Relaxed point defects in YScSe2 (R3m)

Each is one defect in a periodic cell, named by the atoms that it adds and removes. Nearby atoms may have rearranged, and its site needn't be the most stable one. Unless it was free, the lattice is the bulk crystal's, which may come from another functional.

One Se vacancy (Sc12Se23Y12), relaxed in r2SCAN+rVV10:
47
Lattice="-7.7236 2.2296 -6.8283 -1.9309 -7.8037 -6.8283 7.7236 4.4592 27.3131" pbc="T T T"
Se -5.815 -3.358 -4.88
Sc -3.881 -4.469 -3.218
Sc -5.811 -1.126 -3.218
Se -1.928 -5.575 -1.771
Se -3.865 -2.231 -1.77
Se -5.793 1.118 -1.771
Y -1.927 -3.349 0.002
Y -3.863 0.006 0.002
Se -3.863 -2.23 1.918
Se -0.007 -2.226 1.913
Se -1.931 1.107 1.913
Sc -1.93 -3.357 3.602
Sc -3.873 0.007 3.602
Sc -0.003 -0.002 3.609
Se -0.019 -4.465 5.069
Se -1.937 -1.119 5.063
Se -3.876 2.216 5.069
Y 0.003 -2.237 6.839
Y -1.935 1.121 6.839
Y 1.935 1.117 6.843
Se -1.909 -1.102 8.757
Se 1.908 -1.1 8.763
Se 0.001 2.203 8.763
Sc -0.001 -2.138 10.498
Sc -1.852 1.068 10.498
Sc 1.861 1.074 10.495
Se 1.933 -3.325 11.891
Se -1.913 3.337 11.891
Y -1.878 -1.084 13.644
Y 1.888 -1.086 13.657
Y 0.004 2.178 13.657
Y 3.841 2.218 13.67
Se 0.001 0.001 15.579
Se 3.884 -0.018 15.603
Se 1.927 3.373 15.603
Sc 1.944 -1.118 17.258
Sc 0.004 2.242 17.258
Sc 3.875 2.237 17.269
Se 3.872 -2.239 18.721
Se 1.937 1.118 18.719
Se -0.003 4.473 18.721
Y 3.875 -0.004 20.492
Y 5.782 3.338 20.489
Y 1.933 3.358 20.492
Se 5.8 1.115 22.406
Se 3.866 4.465 22.406
Sc 5.808 3.353 24.085
